Relaxed structures from a DFT study of Al(hfac)I2 adsorbed on Al-terminated θ-CuAl2(001)

They can include metastable forms and reference structures, such as a clean host or a free molecule. Learned potentials proposed many of the starting structures, and made any amorphous part.

A slab (Al81C5Cu30F6HI2O2), relaxed in rev-vdW-DF2 with the first 60 atoms held:
127
Lattice="13.5152 0 0 0 13.5152 0 0 0 25" pbc="T T F"
Al 2.275 0.068 6
Al 5.474 0.428 6
Al 13.447 2.275 6
Al 3.131 2.635 6
Al 7.681 2.771 6
Al 10.88 3.131 6
Al 5.338 4.978 6
Al 8.537 5.338 6
Al 13.087 5.474 6
Al 2.771 5.834 6
Al 10.744 7.681 6
Al 0.428 8.041 6
Al 4.978 8.177 6
Al 8.177 8.537 6
Al 2.635 10.384 6
Al 5.834 10.744 6
Al 10.384 10.88 6
Al 0.068 11.24 6
Al 8.041 13.087 6
Al 11.24 13.447 6
Cu 0 0 7.218
Cu 9.461 1.352 7.218
Cu 5.406 2.703 7.218
Cu 1.352 4.055 7.218
Cu 10.812 5.406 7.218
Cu 6.758 6.758 7.218
Cu 2.703 8.109 7.218
Cu 12.164 9.461 7.218
Cu 8.109 10.812 7.218
Cu 4.055 12.164 7.218
Al 3.987 0.924 8.435
Al 7.186 1.284 8.435
Al 11.736 1.419 8.435
Al 1.419 1.779 8.435
Al 9.393 3.627 8.435
Al 12.591 3.987 8.435
Al 3.627 4.122 8.435
Al 6.826 4.482 8.435
Al 1.284 6.33 8.435
Al 4.482 6.69 8.435
Al 9.033 6.826 8.435
Al 12.232 7.186 8.435
Al 6.69 9.033 8.435
Al 9.889 9.393 8.435
Al 0.924 9.529 8.435
Al 4.122 9.889 8.435
Al 12.096 11.736 8.435
Al 1.779 12.096 8.435
Al 6.33 12.232 8.435
Al 9.529 12.591 8.435
Cu 0 0 9.653
Cu 9.461 1.352 9.653
Cu 5.406 2.703 9.653
Cu 1.352 4.055 9.653
Cu 10.812 5.406 9.653
Cu 6.758 6.758 9.653
Cu 2.703 8.109 9.653
Cu 12.164 9.461 9.653
Cu 8.109 10.812 9.653
Cu 4.055 12.164 9.653
Al 2.273 0.085 10.821
Al 5.489 0.434 10.768
Al 13.441 2.28 10.799
Al 3.145 2.616 10.825
Al 7.694 2.743 10.848
Al 10.925 3.114 10.766
Al 5.352 4.958 10.844
Al 8.534 5.302 10.81
Al 13.097 5.5 10.802
Al 2.804 5.823 10.816
Al 10.714 7.713 10.797
Al 0.402 8.044 10.819
Al 4.987 8.189 10.808
Al 8.193 8.535 10.812
Al 2.587 10.397 10.812
Al 5.824 10.729 10.827
Al 8.007 13.12 10.758
Al 10.363 10.898 10.892
Al 0.03 11.256 10.855
Al 11.235 13.428 10.874
Cu 13.493 0.02 12.139
Cu 9.508 1.346 12.07
Cu 1.381 4.059 12.124
Cu 10.822 5.425 12.099
Cu 6.763 6.723 12.13
Cu 2.683 8.112 12.126
Cu 8.075 10.804 12.121
Cu 4.043 12.153 12.129
Cu 5.487 2.65 12.192
Cu 12.099 9.5 12.153
Al 12.581 3.921 13.003
Al 9.072 6.927 13.027
Al 6.345 12.483 12.952
Al 3.961 0.92 13.103
Al 1.462 1.77 13.092
Al 9.506 3.598 13.103
Al 3.677 4.145 13.092
Al 6.997 4.426 13.081
Al 1.188 6.356 13.065
Al 4.465 6.652 13.086
Al 12.219 7.214 13.104
Al 6.664 9.006 13.109
Al 0.897 9.575 13.102
Al 4.18 9.855 13.075
Al 11.945 11.801 13.125
Al 1.749 12.059 13.098
Al 11.75 1.447 13.226
Al 9.211 12.672 13.201
Al 9.845 9.444 13.31
Al 7.416 1.441 13.445
O 9.139 13.166 15.027
O 11.377 1.096 15.06
C 8.392 0.865 15.35
Al 10.934 12.775 15.437
C 10.597 2.038 15.715
C 9.254 1.937 15.854
I 9.827 9.884 15.916
F 6.572 12.965 16.013
F 12.653 3.183 16.094
F 10.801 4.351 16.247
C 7.354 0.49 16.401
H 8.758 2.72 16.435
C 11.352 3.12 16.465
F 6.532 1.552 16.642
F 7.903 0.131 17.59
I 11.965 12.666 17.733
F 11.329 2.924 17.803

A slab (Al81C5Cu30F6HI2O2), relaxed in rev-vdW-DF2 with the first 60 atoms held:
127
Lattice="13.5152 0 0 0 13.5152 0 0 0 25" pbc="T T F"
Al 2.275 0.068 6
Al 5.474 0.428 6
Al 13.447 2.275 6
Al 3.131 2.635 6
Al 7.681 2.771 6
Al 10.88 3.131 6
Al 5.338 4.978 6
Al 8.537 5.338 6
Al 13.087 5.474 6
Al 2.771 5.834 6
Al 10.744 7.681 6
Al 0.428 8.041 6
Al 4.978 8.177 6
Al 8.177 8.537 6
Al 2.635 10.384 6
Al 5.834 10.744 6
Al 10.384 10.88 6
Al 0.068 11.24 6
Al 8.041 13.087 6
Al 11.24 13.447 6
Cu 0 0 7.218
Cu 9.461 1.352 7.218
Cu 5.406 2.703 7.218
Cu 1.352 4.055 7.218
Cu 10.812 5.406 7.218
Cu 6.758 6.758 7.218
Cu 2.703 8.109 7.218
Cu 12.164 9.461 7.218
Cu 8.109 10.812 7.218
Cu 4.055 12.164 7.218
Al 3.987 0.924 8.435
Al 7.186 1.284 8.435
Al 11.736 1.419 8.435
Al 1.419 1.779 8.435
Al 9.393 3.627 8.435
Al 12.591 3.987 8.435
Al 3.627 4.122 8.435
Al 6.826 4.482 8.435
Al 1.284 6.33 8.435
Al 4.482 6.69 8.435
Al 9.033 6.826 8.435
Al 12.232 7.186 8.435
Al 6.69 9.033 8.435
Al 9.889 9.393 8.435
Al 0.924 9.529 8.435
Al 4.122 9.889 8.435
Al 12.096 11.736 8.435
Al 1.779 12.096 8.435
Al 6.33 12.232 8.435
Al 9.529 12.591 8.435
Cu 0 0 9.653
Cu 9.461 1.352 9.653
Cu 5.406 2.703 9.653
Cu 1.352 4.055 9.653
Cu 10.812 5.406 9.653
Cu 6.758 6.758 9.653
Cu 2.703 8.109 9.653
Cu 12.164 9.461 9.653
Cu 8.109 10.812 9.653
Cu 4.055 12.164 9.653
Al 2.273 0.09 10.817
Al 5.485 0.432 10.805
Al 13.391 2.296 10.762
Al 3.132 2.623 10.814
Al 7.711 2.8 10.764
Al 8.546 5.329 10.786
Al 13.081 5.505 10.794
Al 2.803 5.837 10.811
Al 10.716 7.701 10.81
Al 0.401 8.041 10.816
Al 4.989 8.181 10.81
Al 8.197 8.531 10.816
Al 2.591 10.399 10.817
Al 5.825 10.715 10.811
Al 0.04 11.249 10.844
Al 8.013 13.095 10.764
Al 11.226 13.41 10.841
Al 10.847 3.119 10.87
Al 5.358 4.973 10.863
Al 10.364 10.878 10.889
Cu 13.503 0.017 12.113
Cu 9.476 1.306 12.081
Cu 5.432 2.727 12.137
Cu 1.376 4.08 12.109
Cu 6.769 6.7 12.14
Cu 2.683 8.125 12.127
Cu 12.105 9.485 12.146
Cu 8.095 10.793 12.145
Cu 4.036 12.168 12.137
Cu 10.777 5.365 12.155
Al 12.616 3.948 12.999
Al 7.193 4.359 13.032
Al 9.063 6.921 13.031
Al 6.313 12.333 13.027
Al 3.921 0.967 13.085
Al 7.206 1.311 13.06
Al 11.784 1.454 13.131
Al 1.412 1.797 13.081
Al 3.654 4.186 13.09
Al 1.183 6.373 13.061
Al 4.468 6.679 13.1
Al 12.2 7.194 13.111
Al 6.681 8.981 13.115
Al 0.888 9.572 13.105
Al 4.202 9.859 13.068
Al 11.951 11.803 13.089
Al 1.737 12.052 13.092
Al 9.876 9.44 13.333
Al 9.146 12.678 13.3
Al 9.671 3.385 13.485
O 11.288 1.282 14.942
O 9.316 12.992 15.204
C 10.321 2.319 15.307
Al 11.187 12.963 15.343
C 8.641 0.507 15.847
F 12.18 3.752 15.844
C 9.094 1.777 15.912
I 10.016 9.614 15.933
F 6.768 12.558 16.07
C 10.986 3.272 16.297
H 8.495 2.483 16.491
F 10.178 4.347 16.515
C 7.484 0.023 16.688
F 6.63 1.029 16.988
F 11.242 2.714 17.504
I 12.331 12.66 17.543
F 7.923 13.007 17.855

A slab (Al81C5Cu30F6HI2O2), relaxed in rev-vdW-DF2 with the first 60 atoms held:
127
Lattice="13.5152 0 0 0 13.5152 0 0 0 25" pbc="T T F"
Al 2.275 0.068 6
Al 5.474 0.428 6
Al 13.447 2.275 6
Al 3.131 2.635 6
Al 7.681 2.771 6
Al 10.88 3.131 6
Al 5.338 4.978 6
Al 8.537 5.338 6
Al 13.087 5.474 6
Al 2.771 5.834 6
Al 10.744 7.681 6
Al 0.428 8.041 6
Al 4.978 8.177 6
Al 8.177 8.537 6
Al 2.635 10.384 6
Al 5.834 10.744 6
Al 10.384 10.88 6
Al 0.068 11.24 6
Al 8.041 13.087 6
Al 11.24 13.447 6
Cu 0 0 7.218
Cu 9.461 1.352 7.218
Cu 5.406 2.703 7.218
Cu 1.352 4.055 7.218
Cu 10.812 5.406 7.218
Cu 6.758 6.758 7.218
Cu 2.703 8.109 7.218
Cu 12.164 9.461 7.218
Cu 8.109 10.812 7.218
Cu 4.055 12.164 7.218
Al 3.987 0.924 8.435
Al 7.186 1.284 8.435
Al 11.736 1.419 8.435
Al 1.419 1.779 8.435
Al 9.393 3.627 8.435
Al 12.591 3.987 8.435
Al 3.627 4.122 8.435
Al 6.826 4.482 8.435
Al 1.284 6.33 8.435
Al 4.482 6.69 8.435
Al 9.033 6.826 8.435
Al 12.232 7.186 8.435
Al 6.69 9.033 8.435
Al 9.889 9.393 8.435
Al 0.924 9.529 8.435
Al 4.122 9.889 8.435
Al 12.096 11.736 8.435
Al 1.779 12.096 8.435
Al 6.33 12.232 8.435
Al 9.529 12.591 8.435
Cu 0 0 9.653
Cu 9.461 1.352 9.653
Cu 5.406 2.703 9.653
Cu 1.352 4.055 9.653
Cu 10.812 5.406 9.653
Cu 6.758 6.758 9.653
Cu 2.703 8.109 9.653
Cu 12.164 9.461 9.653
Cu 8.109 10.812 9.653
Cu 4.055 12.164 9.653
Al 13.4 2.269 10.761
Al 7.677 2.769 10.833
Al 10.884 3.111 10.779
Al 5.302 4.973 10.803
Al 8.523 5.307 10.816
Al 13.088 5.481 10.825
Al 2.788 5.814 10.804
Al 10.729 7.681 10.812
Al 0.426 8.014 10.801
Al 4.981 8.188 10.82
Al 8.193 8.537 10.815
Al 2.626 10.393 10.79
Al 5.821 10.74 10.822
Al 10.407 10.93 10.801
Al 0.111 11.228 10.773
Al 8.031 13.108 10.842
Al 2.28 0.089 10.874
Al 5.458 0.439 10.852
Al 3.114 2.631 10.889
Al 11.262 13.476 10.856
Cu 1.336 4.066 12.117
Cu 10.808 5.404 12.129
Cu 6.752 6.763 12.123
Cu 2.713 8.106 12.107
Cu 12.164 9.44 12.103
Cu 8.117 10.83 12.138
Cu 4.031 12.177 12.135
Cu 0.034 13.487 12.073
Cu 9.532 1.347 12.195
Cu 5.352 2.711 12.157
Al 12.468 3.781 12.959
Al 4.441 6.569 13.024
Al 0.951 9.589 13.008
Al 3.836 0.965 13.126
Al 7.177 1.274 13.118
Al 9.342 3.641 13.1
Al 6.839 4.473 13.093
Al 1.286 6.339 13.11
Al 9.038 6.87 13.082
Al 12.312 7.156 13.078
Al 6.614 9.067 13.075
Al 9.888 9.356 13.074
Al 4.121 9.901 13.101
Al 12.18 11.69 13.102
Al 6.334 12.301 13.094
Al 9.673 12.541 13.08
Al 1.125 1.896 13.198
Al 1.788 12.061 13.225
Al 3.554 4.093 13.317
Al 11.818 1.174 13.44
O 0.764 1.557 15.024
O 1.679 12.573 15.055
C 12.951 1.039 15.345
Al 2.434 0.79 15.439
C 0.489 12.29 15.707
C 12.992 13.178 15.846
I 3.289 3.746 15.925
F 12.353 3.265 16.011
F 1.453 10.147 16.11
F 12.781 10.306 16.212
C 12.348 1.962 16.397
H 12.125 12.851 16.428
C 0.436 10.97 16.456
F 11.053 1.612 16.637
F 13.003 1.917 17.586
I 3.319 0.235 17.733
F 0.5 11.143 17.797
